Relaxed point defects in Nd3Ni6Si2 (Im-3m)

Each is one defect in a periodic cell, named by the atoms that it adds and removes. Nearby atoms may have rearranged, and its site needn't be the most stable one. Unless it was free, the lattice is the bulk crystal's, which may come from another functional.

One interstitial H atom (HNd6Ni12Si4, net moment 0.9 μB), relaxed in r2SCAN with the lattice free:
23
Lattice="4.4484 4.4484 -4.4484 4.4484 4.4484 4.4484 4.4484 -4.4484 4.4484" pbc="T T T"
Si 2.254 2.253 -2.202
Nd 4.478 4.478 -1.853
Ni 4.478 1.547 -1.496
H 0.03 0.029 0.022
Nd 2.604 0.029 0.022
Nd 6.353 0.029 0.022
Ni 2.96 2.959 0.022
Ni 5.996 2.959 0.022
Ni 5.996 5.996 0.022
Ni 4.478 -1.489 1.54
Ni 4.478 1.547 1.54
Ni 7.408 4.478 1.54
Nd 4.478 4.478 1.896
Si 2.254 -2.195 2.246
Si 2.254 2.253 2.246
Si 6.702 2.253 2.246
Ni 2.96 0.029 2.952
Ni 5.996 0.029 2.952
Ni 8.926 2.959 2.952
Nd 4.478 -1.845 4.47
Ni 7.408 1.547 4.47
Nd 4.478 1.904 4.47
Ni 5.996 0.029 5.988

One Ni vacancy (Nd24Ni47Si16), relaxed in r2SCAN:
87
Lattice="-8.891 -8.891 0 -8.891 0 8.891 17.782 17.782 -17.782" pbc="T T T"
Si 6.681 6.689 -15.55
Nd 8.891 9.023 -15.148
Nd 10.691 13.234 -13.439
Ni 7.366 7.414 -13.329
Ni 7.178 10.282 -13.319
Nd 13.326 15.873 -13.342
Ni 8.891 11.825 -11.751
Ni 5.909 8.852 -11.747
Nd 8.891 8.913 -11.441
Si 6.647 6.659 -11.123
Si 6.666 11.099 -11.123
Si 11.088 15.538 -11.135
Nd 4.435 4.44 -10.8
Ni 4.389 7.362 -10.42
Ni 4.442 10.398 -10.413
Ni 7.35 13.332 -10.439
Ni 10.432 13.332 -10.439
Nd 0 2.564 -8.884
Ni 2.909 2.932 -8.899
Ni 2.907 5.968 -8.893
Ni 5.909 6.035 -8.93
Nd 2.529 8.896 -8.886
Nd 6.334 8.892 -8.89
Ni 2.973 11.795 -8.916
Ni 5.982 11.823 -8.899
Ni 5.984 14.859 -8.893
Nd 8.891 15.23 -8.894
Ni -1.491 4.462 -7.359
Ni 1.491 4.462 -7.359
Ni 4.442 7.369 -7.384
Ni 4.492 10.405 -7.377
Nd 4.405 4.453 -7.007
Nd 4.486 13.344 -7.007
Si -2.209 2.23 -6.661
Si 2.209 2.23 -6.661
Si 2.21 6.689 -6.659
Si 2.3 11.099 -6.683
Nd 0 0.007 -6.327
Ni -2.909 -0.008 -5.959
Ni 0 2.916 -5.975
Ni 0 6.027 -5.963
Ni 2.973 8.866 -5.987
Nd -4.435 -1.909 -4.451
Ni -1.491 1.532 -4.429
Ni 1.491 1.532 -4.429
Nd -4.405 1.884 -4.438
Nd -1.866 4.453 -4.438
Nd 1.866 4.453 -4.438
Ni 1.525 7.414 -4.438
Ni 1.713 10.282 -4.428
Ni -5.909 -0.039 -2.856
Ni -2.907 -0.002 -2.923
Ni 0 2.928 -2.864
Ni 0 5.989 -2.902
Si -6.681 -6.659 -2.202
Si -6.647 -2.232 -2.232
Si -2.21 2.232 -2.202
Si 2.225 11.099 -2.232
Ni -7.366 -4.438 -1.477
Ni -4.389 -1.529 -1.529
Ni -4.442 1.507 -1.522
Ni -1.525 4.453 -1.477
Ni -5.909 -2.856 -0.039
Nd -8.891 -2.55 0.022
Nd -6.334 0.001 0.001
Nd -2.529 0.005 0.005
Ni -2.973 2.904 -0.025
Nd -8.891 -6.257 0.132
Ni -7.178 -4.428 1.391
Ni -1.713 4.463 1.391
Ni -4.442 -1.522 1.507
Ni -4.492 1.514 1.514
Si -6.666 -2.232 2.208
Si -2.3 2.208 2.208
Si -2.225 6.659 2.208
Ni -8.891 -2.86 2.934
Ni -5.982 -0.008 2.932
Ni -2.973 -0.025 2.904
Nd -10.691 -4.548 4.343
Ni -10.432 -1.548 4.441
Ni -7.35 -1.548 4.441
Nd -4.486 1.884 4.453
Ni -8.891 -2.972 5.919
Ni -5.984 -0.002 5.968
Nd -8.891 -0.003 6.339
Si -11.088 -2.244 6.647
Nd -13.326 -4.451 6.982

One Nd vacancy (Nd23Ni48Si16, net moment 1.2 μB), relaxed in r2SCAN:
87
Lattice="-8.891 -8.891 0 -8.891 0 8.891 17.782 17.782 -17.782" pbc="T T T"
Ni 8.911 11.792 -14.881
Ni 5.992 8.891 -14.839
Nd 4.433 7.026 -13.32
Ni 7.393 10.425 -13.344
Nd 10.775 13.336 -13.336
Ni 5.993 8.891 -11.836
Ni 8.896 11.81 -11.81
Ni 8.911 14.881 -11.792
Ni 2.898 8.891 -11.675
Nd 8.877 8.891 -11.444
Si 2.259 6.651 -11.131
Si 6.619 6.672 -11.11
Si 6.619 11.11 -11.11
Si 11.116 11.131 -11.131
Nd 4.433 4.462 -10.756
Ni 1.518 4.46 -10.374
Ni 4.389 7.416 -10.366
Ni 4.389 10.366 -10.366
Ni 7.393 13.344 -10.425
Ni 2.898 6.107 -8.891
Nd 0.032 6.371 -8.891
Nd 6.273 8.891 -8.891
Nd 8.877 11.444 -8.891
Ni 2.898 11.675 -8.891
Ni 5.993 11.836 -8.891
Ni 5.992 14.839 -8.891
Ni -1.498 4.453 -7.357
Ni 1.518 4.46 -7.408
Ni 4.389 7.416 -7.416
Ni 4.389 10.366 -7.416
Nd 4.433 4.462 -7.026
Nd 4.433 13.32 -7.026
Si 2.226 2.24 -6.651
Si -2.214 6.676 -6.676
Si 2.259 6.651 -6.651
Si 6.619 6.672 -6.672
Si 2.259 11.131 -6.651
Si 6.619 11.11 -6.672
Nd 0.032 8.891 -6.371
Nd -0.014 0 -6.338
Ni 2.898 8.891 -6.107
Ni 0.005 2.919 -5.972
Ni 0.02 5.99 -5.99
Ni -2.898 0 -5.946
Nd 4.433 7.026 -4.462
Ni -1.498 7.357 -4.453
Ni 1.518 7.408 -4.46
Ni 1.518 10.374 -4.46
Nd 4.433 10.756 -4.462
Ni -1.498 1.534 -4.438
Nd -1.885 4.445 -4.445
Nd 1.884 4.445 -4.445
Ni -5.972 0 -2.877
Ni -2.899 0 -2.943
Ni 0.02 2.901 -2.901
Ni 0.005 5.972 -2.919
Si -2.214 2.215 -2.215
Si 2.226 6.651 -2.24
Ni -7.373 -4.46 -1.483
Ni -4.44 -1.529 -1.529
Ni -4.44 1.529 -1.529
Ni -1.498 4.438 -1.534
Nd -8.859 -6.371 0
Ni -5.972 -2.877 0
Nd -6.342 0 0
Nd -2.607 0 0
Ni -5.972 2.877 0
Ni -2.899 2.943 0
Ni -2.898 5.946 0
Nd -0.014 6.338 0
Ni -10.389 -4.453 1.534
Ni -7.373 -4.46 1.483
Ni -4.44 -1.529 1.529
Ni -4.44 1.529 1.529
Si -11.105 -6.676 2.215
Si -6.665 -2.24 2.24
Ni -8.886 -2.919 2.919
Ni -5.972 0 2.877
Nd -10.776 -4.445 4.445
Nd -13.349 -7.026 4.462
Ni -10.389 -1.534 4.453
Ni -7.373 -1.483 4.46
Ni -7.373 1.483 4.46
Nd -8.859 0 6.371
Si -15.523 -6.651 6.651
Si -11.105 -2.215 6.676
Nd -13.349 -4.462 7.026

One Si vacancy (Nd24Ni48Si15), relaxed in r2SCAN:
87
Lattice="-8.891 -8.891 0 -8.891 0 8.891 17.782 17.782 -17.782" pbc="T T T"
Ni 14.848 14.848 -17.77
Nd 13.302 13.302 -15.922
Si 15.559 15.559 -15.559
Nd 8.926 8.926 -15.197
Ni 5.977 8.886 -14.864
Nd 10.751 13.302 -13.371
Ni 7.379 7.379 -13.349
Ni 7.356 10.387 -13.328
Ni 10.378 10.378 -13.308
Nd 13.33 15.879 -13.343
Ni 2.918 8.886 -11.805
Ni 5.969 8.873 -11.813
Ni 8.883 11.841 -11.802
Ni 8.903 14.848 -11.825
Nd 8.902 8.902 -11.443
Si 6.657 6.657 -11.125
Si 6.668 11.114 -11.114
Si 11.108 11.108 -11.116
Si 11.114 15.559 -11.114
Nd 4.439 4.439 -10.794
Ni 4.433 7.379 -10.403
Ni 4.454 10.387 -10.426
Ni 10.419 13.342 -10.422
Ni 7.367 13.354 -10.415
Ni 2.925 2.925 -8.891
Ni 2.918 5.977 -8.896
Ni 5.969 5.969 -8.909
Nd 0.006 6.349 -8.885
Nd 2.585 8.926 -8.856
Nd 6.339 8.902 -8.88
Nd 8.89 11.456 -8.892
Ni 5.98 11.841 -8.899
Ni 1.52 4.446 -7.371
Ni 4.454 7.356 -7.395
Ni 4.474 10.378 -7.404
Ni 7.36 13.342 -7.363
Nd 4.446 4.446 -7.01
Si 2.223 2.223 -6.668
Si 2.228 6.67 -6.663
Si 6.668 6.668 -6.668
Si 6.666 11.108 -6.674
Nd -0.001 -0.001 -6.326
Ni 0 2.925 -5.966
Ni -0.005 5.977 -5.973
Ni -2.911 -0.008 -5.941
Ni 2.958 8.863 -5.933
Nd -1.903 4.439 -4.452
Nd 4.435 6.997 -4.456
Nd 4.411 10.751 -4.48
Ni -1.524 -1.524 -4.428
Ni -1.531 1.528 -4.44
Ni 1.52 1.52 -4.445
Nd 1.881 4.446 -4.445
Ni 1.496 7.356 -4.437
Ni -5.941 -0.008 -2.911
Ni -2.934 0.012 -2.934
Ni -0.005 2.918 -2.914
Ni -0.018 5.969 -2.922
Nd 0.006 0.006 -2.542
Si -6.663 -6.663 -2.221
Si -2.212 -2.212 -2.212
Si -2.223 2.223 -2.223
Si 2.223 6.668 -2.223
Nd -4.456 -4.456 -1.894
Ni -4.428 -1.524 -1.524
Ni -4.44 1.528 -1.531
Ni -1.512 4.433 -1.512
Ni 1.496 4.454 -1.535
Nd -8.856 -6.306 0.035
Ni -5.933 -5.933 -0.028
Ni -5.941 -2.911 -0.008
Nd -8.88 -2.552 0.011
Nd -6.326 -0.001 -0.001
Nd -2.542 0.006 0.006
Ni -2.914 2.918 -0.005
Ni -7.404 -4.417 1.487
Ni -4.44 -1.531 1.528
Ni -4.445 1.52 1.52
Ni -1.535 4.454 1.496
Si -11.112 -6.663 2.228
Si -6.674 -2.225 2.217
Ni -8.899 -2.911 2.95
Ni -5.966 0 2.925
Ni -8.919 -5.933 2.958
Nd -13.336 -7.01 4.446
Nd -10.785 -4.456 4.435
Ni -7.363 -1.531 4.451
